Relaxed structures: F-43m BeS(110) on Pn-3m Cu2O(110)

3 cells of BeS(110) on 2 of Cu2O(110), with [1-1-2] along [1-10]; the film is strained by +0.6% and +0.6% in the plane and −0.1% along its normal. The learned potential PET-MAD placed the film on the substrate, for up to three pairs of terminations. DFT then relaxed up to 6 Å on each side of the interface, with the rest of the substrate held and the rest of the film rigid, and the same atoms of each slab alone.

The strained slab of F-43m BeS(110) alone (33 Be and 33 S atoms), relaxed in r2SCAN+rVV10:
66
Lattice="0 5.996 0 -8.4796 0 0 0 0 30.72" pbc="T T F"
S -1.572 0.861 6.709
S -4.399 2.86 6.709
S -7.225 4.859 6.709
Be -8.094 0.631 7.173
Be -2.441 2.63 7.173
Be -5.268 4.628 7.172
Be -5.08 1.895 8.44
Be -7.907 3.894 8.44
Be -2.254 5.893 8.44
S -7.197 1.9 8.5
S -1.544 3.898 8.5
S -4.37 5.897 8.499
Be -7.91 0.891 10.229
S -1.551 0.89 10.206
S -4.378 2.889 10.206
Be -2.257 2.89 10.229
S -7.204 4.887 10.206
Be -5.084 4.889 10.229
S -7.198 1.897 11.924
Be -5.081 1.894 11.924
Be -7.907 3.893 11.924
S -1.545 3.896 11.924
S -4.372 5.894 11.924
Be -2.254 5.891 11.924
Be -7.907 0.894 13.642
S -1.545 0.898 13.642
S -4.372 2.897 13.642
Be -2.254 2.893 13.642
S -7.198 4.895 13.642
Be -5.081 4.892 13.642
S -7.198 1.897 15.36
Be -5.081 1.894 15.36
Be -7.907 3.893 15.36
S -1.545 3.896 15.36
S -4.372 5.894 15.36
Be -2.254 5.891 15.36
Be -7.907 0.894 17.078
S -1.545 0.898 17.078
S -4.372 2.897 17.078
Be -2.254 2.893 17.078
S -7.198 4.895 17.078
Be -5.081 4.892 17.078
S -7.198 1.897 18.796
Be -5.081 1.894 18.796
Be -7.907 3.893 18.796
S -1.545 3.896 18.796
S -4.372 5.894 18.796
Be -2.254 5.891 18.796
Be -7.91 0.891 20.485
S -1.549 0.892 20.514
S -4.376 2.891 20.514
Be -2.257 2.89 20.485
S -7.202 4.889 20.514
Be -5.083 4.888 20.485
S -7.197 1.899 22.212
S -1.544 3.897 22.212
S -4.37 5.896 22.212
Be -5.081 1.893 22.265
Be -7.908 3.891 22.265
Be -2.255 5.89 22.265
Be -8.107 0.616 23.518
Be -2.454 2.615 23.518
Be -5.281 4.613 23.518
S -1.579 0.855 24.003
S -4.406 2.853 24.003
S -7.232 4.852 24.003
